Relaxed structures from a DFT study of these cases:
- an O vacancy with added F near the interface of amorphous HfO2 on amorphous Al2O3
- an O vacancy near the interface of amorphous HfO2 on amorphous Al2O3

They can include metastable forms and reference structures, such as a clean host or a free molecule. Learned potentials proposed many of the starting structures, and made any amorphous part.

A periodic cell (Al52FHf40O158, charge -1), relaxed in r2SCAN:
251
Lattice="11 0 0 0 11 0 0 0 23.3476" pbc="T T T"
O 0.801 4.521 0.116
Hf 0.104 6.565 0.131
Hf 1.234 9.476 0.336
O 2.484 0.148 0.544
Hf 4.726 2.363 0.473
O 9.743 3.105 0.517
O 3.795 5.433 0.463
O 7.131 7.308 0.632
Hf 4.575 9.948 0.847
Hf 8.217 1.902 0.855
O 1.781 7.542 1.113
O 10.14 8.274 1.102
Hf 8.114 8.965 1.12
O 4.452 7.808 1.226
O 7.567 5.026 1.444
O 8.634 0.022 1.507
O 1.067 1.939 1.697
Hf 5.413 5.865 1.788
O 6.35 9.854 1.768
O 5.147 3.822 1.969
O 10.313 5.732 1.992
O 4.431 1.277 2.052
Hf 0.155 3.797 2.112
O 1.047 9.711 2.389
O 3.586 9.951 2.574
O 7.093 1.789 2.66
Hf 2.43 0.706 2.762
O 1.73 4.38 3.028
Hf 2.953 8.034 2.996
Hf 10.756 8.153 3.101
Hf 8.455 5.258 3.197
O 8.47 9.018 3.168
O 3.973 6.321 3.289
O 9.583 3.487 3.446
O 6.668 6.465 3.435
Hf 7.412 10.899 3.368
Hf 5.299 2.659 3.676
O 1.315 7.071 3.688
O 3.509 1.817 4.179
O 9.43 6.907 4.171
O 7.156 4.016 4.312
O 1.274 0.833 4.413
O 8.977 0.563 4.495
O 4.517 4.253 4.618
Hf 2.601 5.229 4.581
Hf 7.472 7.925 4.72
O 6.399 9.777 4.751
O 3.22 8.632 4.87
O 10.815 9.092 4.891
Hf 8.426 2.537 5.024
O 6.458 1.618 5.182
Hf 10.792 0.048 5.438
O 1.925 3.545 5.568
Hf 5.7 5.572 5.655
O 7.71 6.119 5.842
O 5.725 7.603 5.789
O 1.28 6.056 6.046
Hf 4.619 9.292 6.017
O 4.171 0.271 6.129
Hf 2.626 1.649 6.113
O 10.017 5.056 6.119
Hf 10.474 7.167 6.092
O 10.309 2.081 6.161
O 8.624 8.614 6.188
O 3.783 5.935 6.428
O 1.416 0.005 6.806
O 8.108 3.158 6.896
O 4.314 2.796 7.027
Hf 0.614 4.106 6.988
Hf 5.662 1.252 7.194
O 0.874 8.212 7.303
O 9.909 10.623 7.377
O 7.738 0.816 7.531
O 6.232 4.974 7.515
Hf 8.394 5.088 7.488
Hf 7.921 9.833 7.548
Hf 2.495 6.95 7.656
O 5.881 10.108 7.699
O 3.667 8.689 7.812
O 1.578 2.404 7.851
O 9.565 6.896 7.857
Hf 9.45 1.789 8.071
O 10.071 3.792 8.432
O 1.482 5.295 8.382
Hf 0.631 9.949 8.352
Hf 4.862 4.021 8.667
O 3.863 0.787 8.757
O 6.006 2.343 8.933
O 4.087 5.908 9.303
O 8.377 9.229 9.333
O 10.985 0.802 9.391
Hf 4.27 9.885 9.423
O 8.355 5.449 9.535
Hf 2.195 1.649 9.659
O 3.135 3.506 9.677
Hf 9.422 7.307 9.849
O 2.103 10.325 9.752
O 2.117 7.286 9.896
O 10.95 8.685 9.879
O 8.868 2.166 9.992
O 5.785 8.402 10.014
Hf 2.147 5.232 10.278
Hf 9.539 4.042 10.541
O 5.784 10.898 10.497
O 0.758 3.812 10.649
O 5.537 4.009 10.736
Hf 5.549 1.878 10.882
Hf 4.579 7.067 10.904
O 10.509 6.032 11.025
Hf 7.249 9.59 11.036
O 3.617 8.886 11.185
Hf 10.128 0.852 11.317
O 3.65 1.551 11.347
Hf 1.492 8.872 11.294
O 8.318 7.795 11.424
O 1.225 1.462 11.663
O 8.2 0.261 11.767
O 3.146 5.906 12.018
O 10.104 2.709 12.144
Al 6.464 4.515 12.13
O 8.235 4.476 12.093
O 6.106 6.363 12.053
O 10.905 10.066 12.056
Al 0.806 3.18 12.312
O 6.594 2.321 12.476
Al 2.675 1.21 12.81
Al 10.703 6.271 12.777
O 1.055 7.475 12.819
Al 7.46 7.241 12.919
O 6.894 9.03 12.947
O 2.087 10.366 13.095
O 0.598 4.786 13.241
Al 7.971 1.432 13.3
O 2.101 2.857 13.553
O 9.041 6.373 13.573
Al 2.714 6.623 13.615
O 9.8 0.682 13.664
O 4.096 0.626 13.77
O 3.662 8.114 13.805
Al 0.302 10.559 13.789
O 6.514 4.604 13.936
Al 8.301 4.523 14.015
Al 3.552 9.889 14.102
O 8.646 2.802 14.322
O 6.907 0.499 14.433
Al 6.92 9.718 14.569
O 4.22 5.853 14.659
O 6.781 7.269 14.715
Al 1.468 4.079 14.771
Al 5.295 1.188 14.893
Al 10.172 1.98 14.95
O 0.823 0.942 15.003
Al 4.954 7.53 14.978
O 1.662 6.33 15.09
O 5.236 9.502 15.061
Al 5.318 4.578 15.238
O 10.949 9.37 15.157
O 10.884 3.625 15.489
O 5.29 2.832 15.552
O 8.3 9.184 15.567
Al 0.602 7.767 15.748
O 2.852 10.09 15.702
O 8.443 5.179 15.784
Al 8.311 7.251 15.771
O 10.076 6.956 16.032
O 2.562 4.152 16.209
O 9.415 1.045 16.273
Al 9.601 10.216 16.297
Al 1.796 0.323 16.354
O 4.844 0.66 16.541
Al 10.214 5.081 16.465
O 4.53 7.759 16.689
Al 4.393 9.897 16.812
O 5.795 5.145 16.912
Al 2.276 5.951 16.916
O 1.757 7.759 17.101
Al 5.697 2.111 17.284
F 0.406 10.583 17.273
O 7.299 3.12 17.358
Al 7.575 4.894 17.366
O 0.651 5.49 17.395
O 7.556 7.082 17.447
O 2.389 1.47 17.517
Al 8.407 1.734 17.546
Al 2.578 3.207 17.735
O 6.959 0.82 17.833
Al 5.875 7.738 17.818
O 5.826 9.488 17.916
O 9.578 4.405 17.994
O 9.102 10.203 18.031
O 2.99 10.053 18.139
O 4.417 3.127 18.331
O 3.247 5.516 18.395
Al 4.957 5.083 18.504
Al 2.05 8.631 18.568
Al 7.257 10.263 18.682
O 1.207 3.504 18.894
Al 0.134 5.002 19.049
O 9.165 1.993 19.105
Al 10.557 10.5 19.128
Al 2.706 0.443 19.237
O 7.62 5.15 19.175
O 5.578 6.725 19.213
O 0.48 8.986 19.342
Al 8.001 6.938 19.405
Al 8.805 3.796 19.546
O 0.896 0.6 19.59
O 9.692 6.835 19.616
O 7.574 8.733 19.61
O 1.055 6.248 19.945
O 2.943 7.991 19.931
O 2.811 1.976 20.139
Al 1.038 2.292 20.187
O 5.347 4.485 20.22
O 6.88 0.225 20.321
Al 4.014 3.215 20.306
Al 0.009 7.62 20.378
O 10.286 4.125 20.529
O 3.864 10.629 20.488
O 9.549 10.831 20.522
Al 8.341 1.265 20.594
Al 2.705 6.238 20.557
O 7.835 3.009 20.823
Al 5.76 6.114 20.994
O 2.975 4.472 21.07
Al 3.964 8.867 21.108
Al 5.344 0.302 21.272
O 5.12 2.238 21.315
O 7.337 6.976 21.275
Al 7.22 8.766 21.325
Al 6.404 3.468 21.63
O 4.315 6.962 21.612
O 5.608 9.337 21.743
O 0.564 2.4 21.911
O 0.148 8.172 22.094
Al 9.6 10.677 22.241
Al 10.428 3.851 22.337
O 1.968 6.326 22.317
O 8.584 1.099 22.388
O 6.346 5.067 22.402
O 8.41 9.376 22.49
O 9.491 5.555 22.666
O 3.093 8.953 22.733
Al 2.539 4.562 22.826
O 5.17 0.475 23.039
O 0.132 10.997 22.999
Al 7.778 5.867 23.128
O 2.867 2.799 23.209
Al 1.4 1.535 23.303
O 6.659 2.717 23.285
Al 3.312 7.122 23.273

A periodic cell (Al52FHf40O158, charge -1), relaxed in r2SCAN:
251
Lattice="11 0 0 0 11 0 0 0 23.3476" pbc="T T T"
O 0.846 4.509 0.176
Hf 0.176 6.522 0.241
Hf 1.27 9.456 0.319
O 3.851 5.398 0.437
O 2.513 0.13 0.535
Hf 4.775 2.351 0.475
O 9.745 3.076 0.499
O 7.293 7.285 0.577
Hf 8.263 1.813 0.738
Hf 4.628 9.907 0.869
Hf 8.222 8.963 1.02
O 1.858 7.51 1.107
O 4.515 7.76 1.244
O 10.208 8.255 1.154
O 8.701 10.997 1.483
O 7.552 4.989 1.562
O 1.077 1.904 1.703
O 6.429 9.798 1.72
Hf 5.398 5.836 1.848
O 5.147 3.802 1.982
O 10.27 5.648 2.012
O 4.432 1.272 2.067
Hf 0.146 3.747 2.148
O 1.103 9.719 2.387
O 7.109 1.752 2.6
O 3.636 9.934 2.581
Hf 2.451 0.692 2.767
Hf 2.949 8.032 2.995
O 1.705 4.378 3.055
O 8.52 9.011 3.139
Hf 10.742 8.268 3.17
Hf 8.486 5.253 3.295
O 3.949 6.306 3.306
Hf 7.466 10.881 3.299
O 9.601 3.481 3.53
O 6.655 6.471 3.473
Hf 5.303 2.642 3.687
O 1.283 7.117 3.671
O 3.506 1.825 4.197
O 9.455 6.935 4.203
O 7.15 4.002 4.334
O 1.273 0.856 4.424
O 8.964 0.584 4.521
O 4.517 4.252 4.625
Hf 2.583 5.232 4.605
Hf 7.473 7.953 4.709
O 6.399 9.796 4.685
O 3.212 8.648 4.87
O 10.807 9.17 4.949
Hf 8.404 2.541 5.077
O 6.441 1.655 5.232
Hf 10.786 0.122 5.478
O 1.905 3.564 5.602
Hf 5.689 5.602 5.647
O 7.712 6.122 5.831
O 5.736 7.641 5.804
O 1.25 6.087 6.038
Hf 4.626 9.333 5.985
Hf 2.616 1.675 6.137
Hf 10.434 7.186 6.133
O 4.162 0.311 6.154
O 10.293 2.127 6.226
O 9.99 5.085 6.169
O 8.604 8.634 6.201
O 3.768 5.974 6.404
O 1.399 0.051 6.843
O 8.088 3.192 6.946
Hf 0.586 4.129 7.021
O 4.298 2.847 7.055
Hf 5.654 1.295 7.226
O 0.842 8.245 7.312
O 9.884 10.668 7.404
O 6.209 5.007 7.518
Hf 8.361 5.122 7.535
O 7.72 0.866 7.601
Hf 2.478 7.006 7.632
Hf 7.909 9.877 7.554
O 5.872 10.157 7.668
O 3.653 8.742 7.773
O 1.561 2.446 7.892
O 9.521 6.921 7.904
Hf 9.419 1.858 8.144
O 1.482 5.336 8.37
Hf 0.584 9.974 8.37
O 10.034 3.862 8.502
Hf 4.849 4.039 8.672
O 3.843 0.859 8.773
O 5.98 2.394 8.99
O 4.115 5.905 9.304
O 8.341 9.286 9.341
O 10.952 0.859 9.422
Hf 4.228 9.942 9.386
O 8.274 5.484 9.597
Hf 2.152 1.664 9.693
O 3.137 3.514 9.73
O 2.067 10.392 9.731
O 2.182 7.34 9.833
Hf 9.355 7.375 9.89
O 10.937 8.683 9.888
O 5.732 8.469 9.952
O 8.851 2.25 10.077
Hf 2.161 5.255 10.256
O 5.746 10.967 10.441
Hf 9.475 4.15 10.647
O 0.689 3.948 10.681
Hf 5.439 1.904 10.933
O 5.527 3.986 10.891
Hf 4.492 7.169 10.852
Hf 7.163 9.647 11.027
O 10.306 6.127 11.161
O 3.588 8.983 11.163
Hf 1.48 8.934 11.318
Hf 10.118 0.953 11.353
O 3.578 1.53 11.406
O 8.203 7.89 11.423
O 1.174 1.576 11.712
O 8.177 0.278 11.756
O 3.08 6.014 11.941
O 10.913 10.14 11.999
O 6.019 6.512 12.065
O 10.077 2.817 12.24
Al 6.294 4.771 12.23
O 8.081 4.554 12.295
Al 0.782 3.336 12.361
O 6.356 1.972 12.733
O 1.031 7.55 12.774
Al 2.566 1.268 12.924
Al 10.61 6.432 12.908
Al 7.388 7.39 12.942
O 6.684 9.123 12.935
O 2.066 10.364 13.131
O 0.503 4.92 13.238
Al 8.011 1.183 13.371
O 2.177 3.07 13.506
O 9.774 0.658 13.615
Al 2.612 6.698 13.559
O 8.982 6.803 13.716
O 4.066 0.638 13.809
O 3.553 8.202 13.838
Al 0.274 10.535 13.772
O 6.232 4.403 14.001
Al 8.001 4.243 14.111
Al 5.511 1.486 14.25
Al 3.496 9.949 14.242
O 4.198 5.855 14.307
O 8.543 2.626 14.36
O 6.899 0.391 14.565
Al 6.735 9.619 14.643
O 0.898 1.048 14.721
O 6.636 7.269 14.67
Al 10.25 2.005 14.847
Al 1.585 4.328 14.75
Al 4.822 7.443 14.883
O 1.755 6.164 15.041
O 10.836 9.498 15.149
Al 4.819 4.484 15.265
O 5.108 9.437 15.308
O 10.998 3.625 15.41
O 8.217 9.096 15.408
O 5.086 2.642 15.504
Al 8.327 7.189 15.584
O 8.408 5.004 15.722
O 2.891 10.377 15.846
O 3.058 4.363 16.102
O 10.078 6.794 16.118
O 9.599 1.076 16.208
Al 1.705 0.622 16.27
Al 9.291 10.255 16.28
Al 10.37 5.021 16.442
Al 0.063 8.24 16.402
O 4.244 7.181 16.58
Al 2.478 6.215 16.808
O 5.699 4.933 16.883
O 2.508 1.898 17.025
Al 4.236 10.192 17.039
Al 5.383 2.283 17.226
Al 7.446 4.664 17.202
O 1.601 7.838 17.21
O 7.165 2.808 17.311
O 0.992 5.199 17.32
O 7.425 7.086 17.28
F 0.614 10.899 17.332
Al 8.469 1.578 17.442
O 9.884 9.086 17.454
O 7.938 10.907 17.508
O 5.294 0.579 17.557
Al 5.668 7.521 17.591
Al 2.517 3.492 17.651
O 9.794 4.353 17.987
O 5.437 9.194 17.961
O 2.93 10.142 18.342
O 4.361 3.26 18.392
Al 6.621 10.388 18.538
Al 4.929 5.048 18.551
O 3.215 5.568 18.568
Al 1.927 8.739 18.697
O 7.713 5.089 18.937
O 9.092 2.006 19.002
O 1.308 3.351 19.008
Al 0.279 4.762 18.996
O 5.646 6.65 19.112
Al 7.825 6.939 19.172
Al 9.633 9.247 19.164
O 7.618 8.993 19.379
Al 8.857 3.764 19.494
O 0.427 8.93 19.568
Al 2.668 0.231 19.7
O 9.491 7.43 19.675
O 0.916 6.139 19.926
O 2.906 7.961 19.973
O 1.014 0.45 20.135
O 6.672 0.432 20.068
O 2.977 1.887 20.142
O 9.376 10.662 20.245
Al 1.19 2.152 20.298
Al 4.069 3.194 20.318
O 5.423 4.483 20.266
Al 8.296 1.219 20.42
Al 2.658 6.149 20.406
O 10.266 4.146 20.526
Al 0.033 7.518 20.525
O 3.903 10.522 20.72
O 7.839 2.995 20.758
Al 5.821 6.114 21.012
O 7.312 7.044 20.97
O 3 4.43 21.056
Al 4.056 8.76 21.149
Al 7.344 8.783 21.166
Al 5.374 0.311 21.331
O 5.136 2.275 21.436
Al 6.467 3.491 21.635
O 4.416 6.975 21.63
O 5.763 9.353 21.661
O 0.627 2.467 21.967
Al 9.735 10.65 21.962
O 8.646 1.033 22.215
O 0.199 8.098 22.2
Al 10.466 3.86 22.33
O 2.013 6.283 22.274
O 6.526 5.112 22.38
O 8.546 9.339 22.373
O 9.554 5.543 22.689
Al 2.569 4.534 22.812
O 3.177 8.911 22.775
O 0.15 10.953 22.946
O 5.292 0.45 23.098
O 2.91 2.778 23.235
Al 1.435 1.519 23.308
O 6.724 2.75 23.29
Al 7.894 5.739 23.318
Al 3.362 7.081 23.254

A periodic cell (Al52FHf40O158, charge +1), relaxed in r2SCAN:
251
Lattice="11 0 0 0 11 0 0 0 23.3476" pbc="T T T"
Al 7.825 5.755 0.006
Al 3.332 7.123 0.07
O 0.793 4.52 0.171
Hf 0.101 6.557 0.256
Hf 1.231 9.496 0.368
Hf 4.723 2.271 0.468
O 9.69 3.084 0.519
O 3.786 5.413 0.535
O 7.228 7.324 0.548
O 2.46 0.158 0.552
Hf 8.199 1.83 0.789
Hf 4.575 9.96 1.019
O 10.15 8.272 1.143
Hf 8.162 8.979 1.074
O 1.791 7.582 1.184
O 4.478 7.78 1.364
O 8.648 10.998 1.47
O 7.492 5.019 1.61
O 1.015 1.934 1.707
O 6.379 9.802 1.817
Hf 5.367 5.778 1.888
O 4.434 1.13 2.038
O 5.086 3.727 1.968
O 10.232 5.667 2.032
Hf 0.102 3.78 2.168
O 0.941 9.849 2.376
O 7.088 1.755 2.61
O 3.489 9.915 2.684
Hf 2.374 0.703 2.78
O 1.675 4.4 3.059
Hf 2.929 7.981 3.101
Hf 10.699 8.314 3.164
O 8.494 9.033 3.165
Hf 8.454 5.268 3.361
O 3.928 6.258 3.357
Hf 7.417 10.89 3.372
O 9.567 3.491 3.542
O 6.603 6.468 3.505
Hf 5.303 2.608 3.686
O 1.214 7.161 3.719
O 3.495 1.808 4.161
O 9.441 6.962 4.194
O 7.103 3.963 4.337
O 8.985 0.561 4.494
O 1.27 0.853 4.455
O 4.521 4.208 4.621
Hf 2.609 5.15 4.628
Hf 7.476 7.939 4.731
O 6.382 9.759 4.735
O 3.223 8.511 4.986
O 10.799 9.153 4.98
Hf 8.406 2.511 5.054
O 6.464 1.556 5.162
Hf 10.778 0.101 5.488
O 1.903 3.505 5.585
Hf 5.719 5.561 5.621
O 7.756 6.043 5.736
O 5.779 7.594 5.882
Hf 4.649 9.28 6.041
O 4.174 0.258 6.116
Hf 2.627 1.626 6.122
O 10.049 5.08 6.126
O 1.322 6.045 6.057
Hf 10.523 7.179 6.1
O 10.297 2.091 6.192
O 8.598 8.604 6.22
O 3.816 5.863 6.461
O 1.417 0.019 6.845
O 8.101 3.171 6.911
O 4.326 2.804 7
Hf 0.625 4.123 7.019
Hf 5.66 1.243 7.192
O 0.913 8.205 7.319
O 9.899 10.623 7.41
O 7.733 0.823 7.507
O 6.27 5 7.499
Hf 8.412 5.109 7.479
Hf 2.552 6.951 7.649
Hf 7.918 9.835 7.572
O 5.878 10.128 7.704
O 3.69 8.698 7.845
O 1.587 2.428 7.864
O 9.577 6.92 7.863
Hf 9.425 1.802 8.083
O 10.056 3.82 8.428
O 1.489 5.335 8.405
Hf 0.628 9.932 8.361
Hf 4.87 4.032 8.597
O 3.849 0.816 8.727
O 5.988 2.361 8.927
O 4.104 5.896 9.277
O 10.975 0.821 9.383
O 8.367 9.259 9.371
Hf 4.251 9.937 9.427
O 8.335 5.486 9.532
Hf 2.173 1.65 9.648
O 3.188 3.491 9.703
O 2.092 10.345 9.759
O 2.236 7.309 9.94
Hf 9.388 7.345 9.861
O 10.976 8.659 9.897
O 8.849 2.193 9.991
O 5.761 8.46 10.001
Hf 2.194 5.215 10.276
Hf 9.547 4.079 10.512
O 5.789 10.956 10.456
O 0.76 3.822 10.584
O 5.593 3.999 10.777
Hf 4.497 7.149 10.841
Hf 5.49 1.911 10.875
O 10.461 6.069 11.025
Hf 7.201 9.619 11.054
O 3.614 8.964 11.239
Hf 10.12 0.869 11.283
O 3.634 1.497 11.343
Hf 1.497 8.892 11.331
O 8.325 7.88 11.491
O 1.206 1.462 11.64
O 8.172 0.298 11.744
O 8.218 4.481 12.047
Al 6.478 4.776 12.035
O 3.175 5.934 12.008
O 6.084 6.511 12.019
O 10.103 2.723 12.122
O 10.899 10.089 12.052
Al 0.8 3.199 12.238
O 6.357 2.054 12.708
Al 2.629 1.224 12.816
Al 10.671 6.327 12.77
O 1.079 7.459 12.83
Al 7.421 7.347 12.96
O 6.764 9.1 12.99
O 0.503 4.804 13.148
O 2.057 10.398 13.188
Al 8.025 1.323 13.31
O 2.163 2.979 13.395
O 9.731 0.69 13.643
O 9.003 6.409 13.603
Al 2.7 6.633 13.592
O 4.092 0.66 13.808
O 6.546 4.614 13.83
Al 0.234 10.596 13.784
Al 8.325 4.544 13.94
O 3.518 8.189 13.973
Al 5.53 1.541 14.232
O 8.596 2.811 14.263
Al 3.489 9.979 14.261
O 6.948 0.474 14.533
O 4.321 5.885 14.5
Al 1.444 4.168 14.611
O 0.825 1.157 14.725
O 6.704 7.281 14.734
Al 6.794 9.71 14.655
Al 10.16 2.073 14.851
Al 4.88 7.544 14.982
Al 5.356 4.635 15.103
O 1.926 5.898 15.078
O 10.84 9.638 15.243
O 5.142 9.485 15.306
O 5.185 2.862 15.36
O 10.881 3.713 15.42
O 8.225 9.127 15.53
O 8.451 5.166 15.764
Al 8.243 7.235 15.797
O 2.886 10.507 15.867
O 2.593 3.614 16.011
Al 1.738 0.79 16.144
O 9.558 1.154 16.243
O 10.04 6.995 16.209
Al 9.259 10.352 16.339
Al 10.29 5.138 16.45
Al 0.029 8.426 16.531
O 4.246 7.381 16.679
O 2.277 2.393 16.834
O 5.838 4.981 16.837
Al 2.501 6.433 16.759
Al 4.335 10.271 16.995
Al 5.431 2.438 17.119
O 5.114 0.783 17.155
O 1.631 7.956 17.187
O 7.213 2.858 17.27
Al 7.599 4.658 17.264
O 0.874 5.375 17.357
O 7.402 7.173 17.431
F 0.76 0.44 17.494
Al 8.427 1.62 17.484
O 7.913 10.946 17.549
O 10.16 9.537 17.656
Al 2.053 4.009 17.755
Al 5.652 7.612 17.778
O 9.621 4.434 17.963
O 3.242 5.35 18.042
O 5.535 9.339 18.03
O 2.988 10.203 18.344
O 4.56 3.224 18.448
Al 4.992 4.992 18.49
Al 2.17 8.687 18.71
Al 6.933 10.162 18.74
O 9.094 2.036 19.04
O 7.585 5.096 19.005
O 1.022 3.592 19.093
Al 10.766 10.461 19.103
Al 10.969 5.157 19.172
O 5.413 6.62 19.18
Al 8.036 6.933 19.233
O 9.795 6.798 19.472
O 7.718 8.796 19.52
Al 8.76 3.792 19.554
O 0.696 9.025 19.609
Al 2.711 0.296 19.698
O 0.949 0.567 19.894
O 2.849 1.995 20.024
O 1.127 6.277 19.983
O 3.101 7.939 19.975
O 6.722 0.37 20.085
Al 1.099 2.311 20.267
Al 4.072 3.206 20.282
O 5.389 4.481 20.335
O 9.494 10.805 20.296
Al 0.04 7.612 20.445
Al 8.277 1.261 20.481
O 10.121 4.256 20.606
O 7.758 2.984 20.781
Al 2.719 6.278 20.767
O 3.829 10.577 20.808
Al 5.797 6.098 21.025
O 7.372 6.925 20.999
O 2.994 4.479 21.084
Al 4.079 8.787 21.248
Al 5.395 0.278 21.342
Al 7.357 8.66 21.254
O 5.073 2.215 21.414
O 5.769 9.322 21.574
Al 6.386 3.49 21.667
O 4.377 6.949 21.734
O 0.552 2.473 21.939
Al 9.639 10.663 22.054
O 0.137 8.108 22.151
O 8.548 1.031 22.263
Al 10.39 3.897 22.382
O 6.449 5.101 22.448
O 1.993 6.329 22.422
O 8.511 9.335 22.406
O 9.492 5.569 22.762
O 3.181 8.928 22.848
Al 2.541 4.534 22.884
O 0.143 10.98 22.886
O 5.291 0.38 23.103
O 2.86 2.772 23.231
Al 1.366 1.545 23.324
O 6.645 2.724 23.299
